Relaxed surfaces of V3O5 (P2/c)

Miller indices refer to the conventional cell with roughly a = 9.9 Å, b = 5.0 Å, c = 7.0 Å, beta = 109.5°. A slab's termination, or an adsorbate's site, needn't be the most stable one. Unless it was free, the lattice is the bulk crystal's, which may come from another functional.

A (001) slab with OH added as an adsorbate (1 H, 81 O and 48 V atoms, net moment 55 μB), relaxed in r2SCAN with the first 66 atoms held:
130
Lattice="9.8204 0 0 0 10.0751 0 0 0 27.7078" pbc="T T F"
O 6.317 1.561 6.082
O 1.44 5.996 6.139
O 2.402 3.285 6.827
O 7.313 4.277 6.85
O 2.619 8.354 6.854
O 7.566 9.313 6.857
V 0.773 7.57 7.084
V 5.76 10.056 7.057
O 3.966 5.731 7.225
O 3.863 0.7 7.312
O 8.826 1.847 7.321
V 6.95 2.452 7.379
V 0.677 2.624 7.426
V 5.597 4.92 7.447
V 2.054 5.087 7.422
O 8.819 6.858 7.378
O 0.512 9.493 7.543
O 5.377 8.183 7.551
V 2.345 9.929 7.799
O 5.211 3.2 7.9
O 0.296 4.351 7.911
V 7.181 7.712 7.856
V 3.678 7.39 8.13
V 8.619 0.109 8.163
V 3.51 2.491 8.239
V 8.45 5.111 8.249
O 6.649 0.857 8.561
O 1.674 1.604 8.643
O 1.72 6.708 8.567
O 6.574 5.952 8.653
O 2.74 4.086 9.292
O 2.809 9.097 9.347
O 7.647 3.576 9.38
O 7.722 8.569 9.378
O 8.768 0.792 10.01
O 3.811 1.75 10.046
O 3.872 6.775 9.984
O 8.731 5.839 10.084
V 6.797 0.08 10.361
V 1.939 7.488 10.355
V 1.903 2.498 10.451
V 6.778 5.031 10.461
O 0.296 8.288 10.702
O 5.231 9.324 10.705
O 0.244 3.276 10.778
O 5.186 4.28 10.757
V 8.26 2.529 10.909
V 3.338 5.009 10.91
V 3.38 0.012 11.016
V 8.313 7.562 11.041
O 1.531 0.726 11.207
O 6.45 1.761 11.175
O 1.525 5.795 11.182
O 6.52 6.805 11.179
V 4.843 7.566 11.498
V 9.753 10.01 11.505
V 4.809 2.515 11.562
V 9.766 5.034 11.552
O 2.874 3.279 11.907
O 7.797 4.233 11.901
O 2.915 8.307 11.858
O 7.798 9.302 11.853
O 3.949 0.94 12.643
O 8.831 1.527 12.571
O 3.943 5.978 12.565
O 8.882 6.565 12.637
O 4.981 3.29 13.338
O 5.007 8.311 13.306
O 0.092 9.258 13.303
O 0.104 4.26 13.353
V 3.063 7.536 13.647
V 7.948 10.073 13.649
V 3.049 2.525 13.695
V 7.961 4.982 13.71
O 6.372 0.754 14.002
O 1.379 1.749 14.03
O 6.363 5.78 14.007
O 1.428 6.769 14.054
V 9.433 2.539 14.209
V 4.514 5.071 14.192
V 9.441 7.55 14.292
V 4.55 10.05 14.286
O 7.631 8.316 14.427
O 2.707 9.313 14.439
O 7.61 3.251 14.487
O 2.664 4.293 14.49
V 1.122 10.042 14.749
V 5.969 2.464 14.809
V 5.972 7.543 14.779
V 1.099 5.059 14.872
O 8.98 0.803 15.104
O 4.033 1.756 15.197
O 8.945 5.802 15.198
O 4.054 6.815 15.182
O 5.103 4.088 15.84
O 0.229 8.594 15.804
O 0.195 3.513 15.857
O 5.133 9.14 15.91
O 1.312 0.838 16.539
O 6.161 1.692 16.592
O 1.244 5.896 16.643
O 6.189 6.673 16.585
V 9.229 0.076 16.924
V 4.222 2.418 17.011
V 4.322 7.575 17.006
V 9.129 5.082 17.059
O 7.555 9.398 17.218
O 2.63 3.306 17.409
V 5.555 4.927 17.393
V 0.819 2.538 17.503
O 2.644 8.386 17.487
O 7.378 4.448 17.639
V 5.796 0.064 17.726
O 3.913 0.77 17.837
O 8.826 1.807 17.77
O 8.846 6.84 17.846
V 0.907 7.513 17.82
V 7.223 7.707 17.78
O 4.041 5.781 17.91
V 2.211 0.042 17.997
V 7.112 2.528 18.069
V 2.151 5.011 18.122
O 5.258 3.326 18.314
O 0.404 9.239 18.324
O 0.376 4.207 18.355
O 5.478 8.34 18.372
O 6.41 0.96 19.017
O 1.531 6.589 19.088
O 1.521 1.464 19.162
H 0.755 1.178 19.674

A (001) slab (80 O and 48 V atoms, net moment 56 μB), relaxed in r2SCAN with the first 66 atoms held:
128
Lattice="9.8204 0 0 0 10.0751 0 0 0 27.7078" pbc="T T F"
O 6.317 1.561 6.082
O 1.44 5.996 6.139
O 2.402 3.285 6.827
O 7.313 4.277 6.85
O 2.619 8.354 6.854
O 7.566 9.313 6.857
V 0.773 7.57 7.084
V 5.76 10.056 7.057
O 3.966 5.731 7.225
O 3.863 0.7 7.312
O 8.826 1.847 7.321
V 6.95 2.452 7.379
V 0.677 2.624 7.426
V 5.597 4.92 7.447
V 2.054 5.087 7.422
O 8.819 6.858 7.378
O 0.512 9.493 7.543
O 5.377 8.183 7.551
V 2.345 9.929 7.799
O 5.211 3.2 7.9
O 0.296 4.351 7.911
V 7.181 7.712 7.856
V 3.678 7.39 8.13
V 8.619 0.109 8.163
V 3.51 2.491 8.239
V 8.45 5.111 8.249
O 6.649 0.857 8.561
O 1.674 1.604 8.643
O 1.72 6.708 8.567
O 6.574 5.952 8.653
O 2.74 4.086 9.292
O 2.809 9.097 9.347
O 7.647 3.576 9.38
O 7.722 8.569 9.378
O 8.768 0.792 10.01
O 3.811 1.75 10.046
O 3.872 6.775 9.984
O 8.731 5.839 10.084
V 6.797 0.08 10.361
V 1.939 7.488 10.355
V 1.903 2.498 10.451
V 6.778 5.031 10.461
O 0.296 8.288 10.702
O 5.231 9.324 10.705
O 0.244 3.276 10.778
O 5.186 4.28 10.757
V 8.26 2.529 10.909
V 3.338 5.009 10.91
V 3.38 0.012 11.016
V 8.313 7.562 11.041
O 1.531 0.726 11.207
O 6.45 1.761 11.175
O 1.525 5.795 11.182
O 6.52 6.805 11.179
V 4.843 7.566 11.498
V 9.753 10.01 11.505
V 4.809 2.515 11.562
V 9.766 5.034 11.552
O 2.874 3.279 11.907
O 7.797 4.233 11.901
O 2.915 8.307 11.858
O 7.798 9.302 11.853
O 3.949 0.94 12.643
O 8.831 1.527 12.571
O 3.943 5.978 12.565
O 8.882 6.565 12.637
O 4.979 3.268 13.349
O 5.02 8.317 13.301
O 0.096 9.27 13.308
O 0.093 4.264 13.354
V 3.083 7.554 13.646
V 3.05 2.528 13.71
V 7.96 4.972 13.703
V 7.95 10.068 13.658
O 6.367 0.757 14.028
O 1.375 1.768 14.03
O 6.363 5.765 14.001
O 1.443 6.801 14.032
V 9.399 2.523 14.165
V 4.512 5.049 14.191
V 9.453 7.566 14.3
V 4.555 10.047 14.298
O 7.647 8.31 14.433
O 2.706 9.316 14.45
O 7.596 3.251 14.506
O 2.664 4.287 14.501
V 1.114 10.071 14.75
V 1.096 5.118 14.845
V 5.988 7.535 14.757
V 5.954 2.449 14.852
O 8.985 0.8 15.126
O 4.021 1.738 15.223
O 8.946 5.83 15.199
O 4.081 6.788 15.161
O 0.171 3.532 15.828
O 0.246 8.612 15.834
O 5.084 4.06 15.861
O 5.152 9.123 15.916
O 1.321 0.917 16.561
O 6.17 1.67 16.64
O 1.244 5.892 16.646
O 6.218 6.642 16.565
V 9.262 0.074 16.961
V 9.096 5.141 17.047
V 4.383 7.527 16.968
V 4.213 2.355 17.076
V 0.713 2.682 17.349
O 2.682 8.24 17.3
O 7.593 9.392 17.295
V 5.547 4.893 17.408
O 2.52 3.155 17.655
O 7.382 4.453 17.662
V 5.835 0.049 17.784
O 8.894 1.823 17.828
V 0.941 7.491 17.822
V 7.218 7.666 17.781
V 2.292 9.953 17.764
O 4.032 5.739 17.898
O 8.887 6.88 17.883
O 3.92 0.693 17.981
V 7.119 2.531 18.123
V 2.132 5.02 18.152
O 5.275 3.316 18.352
O 0.327 4.281 18.358
O 5.489 8.321 18.38
O 0.578 9.317 18.361
O 6.449 0.957 19.067
O 1.577 6.61 19.122

A (001) slab (80 O and 48 V atoms, net moment 56 μB), relaxed in HSE06+D4 with the first 66 atoms held:
128
Lattice="9.8204 0 0 0 10.0751 0 0 0 27.7078" pbc="T T F"
O 6.317 1.561 6.082
O 1.44 5.996 6.139
O 2.402 3.285 6.827
O 7.313 4.277 6.85
O 2.619 8.354 6.854
O 7.566 9.313 6.857
V 0.773 7.57 7.084
V 5.76 10.056 7.057
O 3.966 5.731 7.225
O 3.863 0.7 7.312
O 8.826 1.847 7.321
V 6.95 2.452 7.379
V 0.677 2.624 7.426
V 5.597 4.92 7.447
V 2.054 5.087 7.422
O 8.819 6.858 7.378
O 0.512 9.493 7.543
O 5.377 8.183 7.551
V 2.345 9.929 7.799
O 5.211 3.2 7.9
O 0.296 4.351 7.911
V 7.181 7.712 7.856
V 3.678 7.39 8.13
V 8.619 0.109 8.163
V 3.51 2.491 8.239
V 8.45 5.111 8.249
O 6.649 0.857 8.561
O 1.674 1.604 8.643
O 1.72 6.708 8.567
O 6.574 5.952 8.653
O 2.74 4.086 9.292
O 2.809 9.097 9.347
O 7.647 3.576 9.38
O 7.722 8.569 9.378
O 8.768 0.792 10.01
O 3.811 1.75 10.046
O 3.872 6.775 9.984
O 8.731 5.839 10.084
V 6.797 0.08 10.361
V 1.939 7.488 10.355
V 1.903 2.498 10.451
V 6.778 5.031 10.461
O 0.296 8.288 10.702
O 5.231 9.324 10.705
O 0.244 3.276 10.778
O 5.186 4.28 10.757
V 8.26 2.529 10.909
V 3.338 5.009 10.91
V 3.38 0.012 11.016
V 8.313 7.562 11.041
O 1.531 0.726 11.207
O 6.45 1.761 11.175
O 1.525 5.795 11.182
O 6.52 6.805 11.179
V 4.843 7.566 11.498
V 9.753 10.01 11.505
V 4.809 2.515 11.562
V 9.766 5.034 11.552
O 2.874 3.279 11.907
O 7.797 4.233 11.901
O 2.915 8.307 11.858
O 7.798 9.302 11.853
O 3.949 0.94 12.643
O 8.831 1.527 12.571
O 3.943 5.978 12.565
O 8.882 6.565 12.637
O 0.097 4.314 13.316
O 4.989 8.362 13.314
O 0.108 9.312 13.275
O 4.963 3.313 13.363
V 7.919 0.048 13.649
V 3.084 7.546 13.633
V 3.051 2.503 13.674
V 7.915 5.063 13.679
O 6.405 5.772 13.943
O 6.415 0.745 13.98
O 1.364 1.728 14.006
O 1.407 6.765 14.049
V 9.431 2.525 14.156
V 4.506 5.067 14.162
V 9.459 7.589 14.267
V 4.547 10.06 14.278
O 7.657 3.35 14.44
O 7.683 8.389 14.381
O 2.608 4.32 14.511
O 2.652 9.352 14.469
V 1.134 10.068 14.734
V 5.991 2.511 14.829
V 1.125 5.095 14.807
V 6.005 7.591 14.77
O 8.961 0.787 15.08
O 8.927 5.82 15.132
O 4.121 6.755 15.128
O 4.067 1.717 15.177
O 0.206 3.555 15.788
O 5.073 4.076 15.833
O 0.276 8.631 15.799
O 5.159 9.136 15.879
O 1.278 0.926 16.494
O 6.193 1.708 16.607
O 1.238 5.905 16.574
O 6.217 6.675 16.555
V 9.269 0.055 16.919
V 4.372 7.557 16.948
V 4.234 2.37 17.018
V 9.096 5.228 16.986
V 0.674 2.689 17.316
O 2.663 8.264 17.271
O 7.577 9.408 17.279
V 5.564 4.913 17.356
O 2.449 3.096 17.607
O 7.352 4.504 17.64
V 5.855 0.073 17.749
V 2.329 10.006 17.733
O 8.966 1.882 17.809
O 4.041 5.715 17.849
V 0.947 7.533 17.758
V 7.221 7.688 17.802
O 3.979 0.714 17.927
O 8.904 6.914 17.858
V 7.095 2.583 18.097
V 2.163 5.014 18.067
O 5.277 3.352 18.304
O 0.342 4.244 18.254
O 0.607 9.307 18.318
O 5.491 8.373 18.35
O 6.469 0.996 19.008
O 1.547 6.584 19.003

A (001) slab with OH added as an adsorbate (1 H, 81 O and 48 V atoms, net moment 55 μB), relaxed in HSE06+D4 with the first 66 atoms held:
130
Lattice="9.8204 0 0 0 10.0751 0 0 0 27.7078" pbc="T T F"
O 6.317 1.561 6.082
O 1.44 5.996 6.139
O 2.402 3.285 6.827
O 7.313 4.277 6.85
O 2.619 8.354 6.854
O 7.566 9.313 6.857
V 0.773 7.57 7.084
V 5.76 10.056 7.057
O 3.966 5.731 7.225
O 3.863 0.7 7.312
O 8.826 1.847 7.321
V 6.95 2.452 7.379
V 0.677 2.624 7.426
V 5.597 4.92 7.447
V 2.054 5.087 7.422
O 8.819 6.858 7.378
O 0.512 9.493 7.543
O 5.377 8.183 7.551
V 2.345 9.929 7.799
O 5.211 3.2 7.9
O 0.296 4.351 7.911
V 7.181 7.712 7.856
V 3.678 7.39 8.13
V 8.619 0.109 8.163
V 3.51 2.491 8.239
V 8.45 5.111 8.249
O 6.649 0.857 8.561
O 1.674 1.604 8.643
O 1.72 6.708 8.567
O 6.574 5.952 8.653
O 2.74 4.086 9.292
O 2.809 9.097 9.347
O 7.647 3.576 9.38
O 7.722 8.569 9.378
O 8.768 0.792 10.01
O 3.811 1.75 10.046
O 3.872 6.775 9.984
O 8.731 5.839 10.084
V 6.797 0.08 10.361
V 1.939 7.488 10.355
V 1.903 2.498 10.451
V 6.778 5.031 10.461
O 0.296 8.288 10.702
O 5.231 9.324 10.705
O 0.244 3.276 10.778
O 5.186 4.28 10.757
V 8.26 2.529 10.909
V 3.338 5.009 10.91
V 3.38 0.012 11.016
V 8.313 7.562 11.041
O 1.531 0.726 11.207
O 6.45 1.761 11.175
O 1.525 5.795 11.182
O 6.52 6.805 11.179
V 4.843 7.566 11.498
V 9.753 10.01 11.505
V 4.809 2.515 11.562
V 9.766 5.034 11.552
O 2.874 3.279 11.907
O 7.797 4.233 11.901
O 2.915 8.307 11.858
O 7.798 9.302 11.853
O 3.949 0.94 12.643
O 8.831 1.527 12.571
O 3.943 5.978 12.565
O 8.882 6.565 12.637
O 0.098 4.31 13.317
O 4.985 8.356 13.313
O 0.111 9.299 13.272
O 4.958 3.317 13.354
V 7.922 0.05 13.637
V 3.062 7.528 13.63
V 3.038 2.507 13.659
V 7.922 5.07 13.69
O 6.402 5.78 13.947
O 6.403 0.736 13.964
O 1.376 1.711 14.025
O 1.394 6.754 14.052
V 9.451 2.542 14.206
V 4.504 5.083 14.162
V 9.457 7.57 14.269
V 4.547 10.058 14.262
O 7.663 3.351 14.432
O 7.676 8.391 14.38
O 2.633 4.331 14.479
O 2.668 9.346 14.457
V 1.142 10.035 14.731
V 6.011 2.522 14.788
V 1.129 5.046 14.824
V 6 7.597 14.765
O 8.968 0.781 15.063
O 8.914 5.809 15.147
O 4.097 6.783 15.147
O 4.069 1.758 15.189
O 0.236 3.569 15.808
O 5.098 4.088 15.808
O 0.276 8.618 15.794
O 5.136 9.142 15.876
O 1.317 0.846 16.504
O 6.16 1.704 16.553
O 1.244 5.921 16.564
O 6.211 6.686 16.558
V 9.191 0.089 16.876
V 4.216 2.425 16.942
V 9.164 5.134 17.006
V 4.381 7.574 16.979
O 7.515 9.406 17.244
O 2.664 3.322 17.319
V 5.595 4.935 17.326
O 2.68 8.507 17.418
V 0.824 2.577 17.469
O 7.346 4.483 17.63
V 5.812 0.072 17.683
O 3.9 0.804 17.722
O 8.843 1.853 17.742
V 0.891 7.571 17.721
O 8.901 6.875 17.837
V 7.234 7.681 17.801
V 2.184 0.028 17.912
O 4.103 5.786 17.867
V 7.118 2.532 18.038
V 2.184 5.048 18.047
O 5.191 3.325 18.207
O 0.451 4.25 18.318
O 5.481 8.387 18.348
O 0.441 9.287 18.288
O 1.586 6.689 18.949
O 6.363 0.995 18.966
O 1.61 1.397 19.102
H 0.88 1.125 19.666

A (001) slab with H added as an adsorbate (1 H, 80 O and 48 V atoms, net moment 81 μB), relaxed in r2SCAN+U with the first 34 atoms held:
129
Lattice="9.8623 0 0 0 10.1667 0 0 0 27.7114" pbc="T T F"
O 5.301 8.577 6.187
O 0.368 9.176 6.198
O 1.244 1.725 6.789
O 6.171 5.886 6.825
O 6.504 0.712 6.939
O 1.583 6.893 6.919
V 9.515 7.646 7.135
V 4.589 10.126 7.13
O 2.728 4.317 7.248
O 7.652 3.295 7.259
V 9.343 2.451 7.385
V 4.415 5.161 7.423
O 2.842 9.417 7.436
O 4.231 1.849 7.51
O 9.172 5.76 7.484
V 5.88 7.648 7.478
O 7.756 8.35 7.466
V 0.962 10.141 7.469
V 6.046 2.406 7.864
V 1.121 5.199 7.861
O 9.088 0.698 7.96
O 4.158 6.919 7.988
V 2.476 2.525 8.111
V 7.411 5.079 8.136
V 2.483 7.733 8.204
V 7.434 10.025 8.219
O 0.557 3.39 8.603
O 5.513 4.221 8.633
O 0.583 8.467 8.633
O 5.533 9.293 8.653
O 1.669 0.959 9.27
O 6.572 6.6 9.344
O 6.57 1.521 9.418
O 1.691 6.086 9.395
O 2.723 3.346 10.004
O 7.691 4.324 10.024
O 2.695 8.438 10.054
O 7.664 9.419 10.059
V 0.793 2.51 10.368
V 5.701 5.123 10.402
V 0.767 7.64 10.427
V 5.668 10.151 10.43
O 4.146 0.77 10.708
O 8.975 1.752 10.813
O 4.148 5.827 10.756
O 8.97 6.823 10.786
V 2.243 0.032 10.896
V 7.182 7.624 10.921
V 7.196 2.568 11.015
V 2.291 5.05 11.009
O 5.423 3.371 11.172
O 0.4 4.325 11.192
O 5.405 8.435 11.188
O 0.369 9.44 11.207
V 3.756 2.58 11.527
V 8.73 5.059 11.524
V 8.706 0.01 11.561
V 3.733 7.649 11.559
O 1.827 1.73 11.844
O 6.7 0.77 11.9
O 6.723 5.868 11.869
O 1.811 6.826 11.884
O 7.786 3.598 12.617
O 2.846 4.144 12.624
O 7.772 8.682 12.599
O 2.85 9.233 12.585
O 3.89 1.737 13.342
O 8.861 5.849 13.319
O 8.837 0.782 13.351
O 3.879 6.829 13.357
V 1.955 2.558 13.634
V 6.856 5.09 13.656
V 1.943 7.668 13.686
V 6.831 10.137 13.695
O 0.289 3.346 14.03
O 5.332 4.348 14.018
O 0.273 8.45 14.048
O 5.296 9.406 14.033
V 8.364 7.647 14.2
V 3.411 10.136 14.221
V 8.379 2.537 14.295
V 3.46 5.133 14.307
O 6.591 1.732 14.439
O 6.585 6.831 14.408
O 1.549 0.745 14.464
O 1.551 5.861 14.5
V 9.86 0.038 14.817
V 4.935 2.549 14.794
V 0.038 5.062 14.791
V 4.904 7.588 14.843
O 2.983 3.393 15.102
O 7.899 4.328 15.155
O 2.974 8.425 15.215
O 7.862 9.398 15.192
O 8.982 6.591 15.802
O 3.994 0.996 15.873
O 8.985 1.504 15.874
O 4.026 6.032 15.943
O 5.067 3.347 16.61
O 0.168 4.198 16.572
O 5.138 8.453 16.609
O 0.17 9.292 16.583
V 3.135 2.672 16.888
V 8.131 4.942 16.988
V 3.208 7.589 17.102
V 8.138 10.15 17.081
O 1.524 1.795 17.269
O 6.459 5.737 17.262
V 4.581 0.05 17.387
V 9.508 7.478 17.355
V 9.678 2.549 17.747
O 7.806 3.259 17.728
O 1.459 6.929 17.695
V 1.255 0.042 17.817
O 6.38 0.669 17.76
O 2.837 4.374 17.836
V 4.7 5.031 17.775
V 6.221 7.492 17.817
O 7.894 8.36 17.956
O 2.956 9.371 18.004
V 6.085 2.567 18.078
V 1.096 5.034 18.121
O 9.043 5.789 18.287
O 9.361 0.777 18.408
O 4.127 1.76 18.441
O 4.452 6.792 18.427
O 5.329 4.054 19.041
O 0.392 3.455 19.056
H 3.762 1.86 19.324

A (001) slab with H added as an adsorbate (1 H, 80 O and 48 V atoms, net moment 81 μB), relaxed in r2SCAN+U with the first 34 atoms held:
129
Lattice="9.8623 0 0 0 10.1667 0 0 0 27.7114" pbc="T T F"
O 5.301 8.577 6.187
O 0.368 9.176 6.198
O 1.244 1.725 6.789
O 6.171 5.886 6.825
O 6.504 0.712 6.939
O 1.583 6.893 6.919
V 9.515 7.646 7.135
V 4.589 10.126 7.13
O 2.728 4.317 7.248
O 7.652 3.295 7.259
V 9.343 2.451 7.385
V 4.415 5.161 7.423
O 2.842 9.417 7.436
O 4.231 1.849 7.51
O 9.172 5.76 7.484
V 5.88 7.648 7.478
O 7.756 8.35 7.466
V 0.962 10.141 7.469
V 6.046 2.406 7.864
V 1.121 5.199 7.861
O 9.088 0.698 7.96
O 4.158 6.919 7.988
V 2.476 2.525 8.111
V 7.411 5.079 8.136
V 2.483 7.733 8.204
V 7.434 10.025 8.219
O 0.557 3.39 8.603
O 5.513 4.221 8.633
O 0.583 8.467 8.633
O 5.533 9.293 8.653
O 1.669 0.959 9.27
O 6.572 6.6 9.344
O 6.57 1.521 9.418
O 1.691 6.086 9.395
O 2.722 3.348 10.006
O 7.692 4.326 10.023
O 2.697 8.436 10.055
O 7.662 9.418 10.057
V 0.793 2.511 10.372
V 5.703 5.123 10.403
V 0.769 7.64 10.425
V 5.665 10.15 10.429
O 4.144 0.774 10.705
O 8.975 1.75 10.811
O 4.148 5.823 10.762
O 8.971 6.826 10.783
V 2.241 0.036 10.892
V 7.182 7.624 10.921
V 7.196 2.569 11.012
V 2.291 5.048 11.015
O 5.424 3.372 11.172
O 0.399 4.326 11.194
O 5.403 8.435 11.19
O 0.37 9.441 11.204
V 3.757 2.583 11.527
V 8.729 5.064 11.525
V 8.706 0.007 11.554
V 3.735 7.645 11.562
O 1.83 1.738 11.849
O 6.696 0.77 11.897
O 6.725 5.869 11.866
O 1.813 6.821 11.883
O 7.787 3.601 12.611
O 2.853 4.149 12.642
O 7.77 8.682 12.595
O 2.851 9.228 12.57
O 8.831 0.777 13.34
O 3.898 1.746 13.33
O 8.858 5.86 13.314
O 3.874 6.827 13.377
V 1.964 2.567 13.652
V 6.854 5.082 13.658
V 1.932 7.66 13.675
V 6.833 10.146 13.691
O 0.299 3.343 14.017
O 5.316 4.367 14.021
O 0.273 8.453 14.032
O 5.302 9.403 14.035
V 8.364 7.649 14.199
V 3.413 10.143 14.188
V 8.386 2.538 14.284
V 3.443 5.121 14.327
O 1.557 0.745 14.443
O 6.586 1.741 14.422
O 6.582 6.828 14.416
O 1.549 5.857 14.506
V 0.004 0.042 14.799
V 4.931 2.558 14.796
V 0.017 5.06 14.799
V 4.917 7.593 14.844
O 7.897 4.318 15.126
O 3.001 3.349 15.168
O 2.97 8.449 15.192
O 7.861 9.4 15.193
O 4 0.997 15.82
O 8.998 6.609 15.795
O 8.987 1.507 15.851
O 4.001 6.073 15.978
O 5.107 3.39 16.597
O 0.15 4.192 16.571
O 0.192 9.304 16.559
O 5.099 8.425 16.669
V 3.183 2.643 17.009
V 8.091 4.928 16.979
V 3.163 7.626 17.012
V 8.143 0.009 17.056
O 1.519 1.843 17.223
O 6.421 5.803 17.316
V 9.543 7.482 17.346
V 4.571 0.114 17.358
O 6.39 0.669 17.696
V 4.733 4.964 17.728
O 1.502 6.936 17.698
V 1.269 0.086 17.774
V 9.648 2.574 17.754
O 7.764 3.206 17.79
O 2.847 4.317 17.783
V 6.302 7.558 17.834
O 7.946 8.382 17.975
O 2.954 9.406 17.967
V 6.022 2.561 18.134
V 1.038 5.043 18.116
O 4.114 1.813 18.302
O 9.116 5.819 18.307
O 9.376 0.789 18.38
O 4.392 6.827 18.572
O 0.394 3.464 19.059
O 5.332 4.14 19.092
H 4.066 6.831 19.475

A (001) slab with H added as an adsorbate (1 H, 80 O and 48 V atoms, net moment 81 μB), relaxed in r2SCAN+U with the first 34 atoms held:
129
Lattice="9.8623 0 0 0 10.1667 0 0 0 27.7114" pbc="T T F"
O 5.301 8.577 6.187
O 0.368 9.176 6.198
O 1.244 1.725 6.789
O 6.171 5.886 6.825
O 6.504 0.712 6.939
O 1.583 6.893 6.919
V 9.515 7.646 7.135
V 4.589 10.126 7.13
O 2.728 4.317 7.248
O 7.652 3.295 7.259
V 9.343 2.451 7.385
V 4.415 5.161 7.423
O 2.842 9.417 7.436
O 4.231 1.849 7.51
O 9.172 5.76 7.484
V 5.88 7.648 7.478
O 7.756 8.35 7.466
V 0.962 10.141 7.469
V 6.046 2.406 7.864
V 1.121 5.199 7.861
O 9.088 0.698 7.96
O 4.158 6.919 7.988
V 2.476 2.525 8.111
V 7.411 5.079 8.136
V 2.483 7.733 8.204
V 7.434 10.025 8.219
O 0.557 3.39 8.603
O 5.513 4.221 8.633
O 0.583 8.467 8.633
O 5.533 9.293 8.653
O 1.669 0.959 9.27
O 6.572 6.6 9.344
O 6.57 1.521 9.418
O 1.691 6.086 9.395
O 2.721 3.346 10.002
O 7.69 4.324 10.027
O 2.694 8.437 10.052
O 7.665 9.418 10.058
V 0.792 2.51 10.37
V 5.704 5.122 10.404
V 0.767 7.639 10.427
V 5.669 10.15 10.43
O 4.145 0.769 10.705
O 8.975 1.751 10.813
O 4.149 5.825 10.757
O 8.97 6.82 10.788
V 2.24 0.034 10.892
V 7.183 7.623 10.922
V 7.196 2.568 11.018
V 2.29 5.051 11.007
O 5.423 3.369 11.171
O 0.4 4.324 11.194
O 5.406 8.435 11.186
O 0.37 9.438 11.206
V 3.754 2.579 11.522
V 8.729 5.056 11.527
V 8.707 0.009 11.56
V 3.735 7.648 11.555
O 1.826 1.733 11.847
O 6.703 0.768 11.9
O 6.725 5.869 11.872
O 1.811 6.824 11.884
O 7.787 3.596 12.621
O 2.85 4.143 12.624
O 7.777 8.679 12.6
O 2.847 9.231 12.574
O 3.892 1.738 13.331
O 8.858 5.844 13.325
O 8.843 0.78 13.351
O 3.879 6.839 13.36
V 1.962 2.561 13.647
V 6.862 5.098 13.664
V 1.946 7.667 13.685
V 6.839 10.137 13.695
O 0.293 3.342 14.039
O 5.331 4.36 14.013
O 5.304 9.407 14.014
O 0.275 8.447 14.054
V 8.368 7.641 14.203
V 3.419 10.129 14.196
V 8.38 2.533 14.299
V 3.457 5.127 14.291
O 6.591 1.733 14.441
O 6.579 6.833 14.428
O 1.562 0.744 14.46
O 1.548 5.856 14.493
V 0.011 0.04 14.817
V 4.931 2.554 14.779
V 0.037 5.059 14.802
V 4.9 7.606 14.851
O 3.002 3.377 15.128
O 7.898 4.327 15.165
O 2.978 8.453 15.209
O 7.875 9.391 15.187
O 4.041 0.975 15.833
O 8.993 6.589 15.8
O 8.982 1.487 15.87
O 3.991 6.067 15.924
O 5.121 3.364 16.593
O 0.171 4.191 16.58
O 5.135 8.51 16.624
O 0.206 9.297 16.594
V 3.16 2.701 16.967
V 8.126 4.915 17.008
V 3.218 7.649 17.103
V 8.17 10.109 17.075
O 1.512 1.806 17.265
O 6.48 5.724 17.303
V 4.563 0.153 17.401
V 9.528 7.471 17.351
V 4.662 5.053 17.597
O 6.369 0.596 17.715
O 7.792 3.238 17.736
O 1.484 6.939 17.687
V 1.251 0.08 17.848
V 9.668 2.55 17.754
V 6.192 7.481 17.829
O 2.837 4.371 17.882
O 7.891 8.352 17.931
V 6.036 2.484 18.035
O 3.001 9.451 17.995
V 1.074 5.039 18.139
O 4.131 1.72 18.301
O 9.065 5.787 18.296
O 9.35 0.773 18.414
O 4.438 6.83 18.392
O 0.384 3.452 19.063
O 5.403 3.908 19.218
H 4.625 3.639 19.72
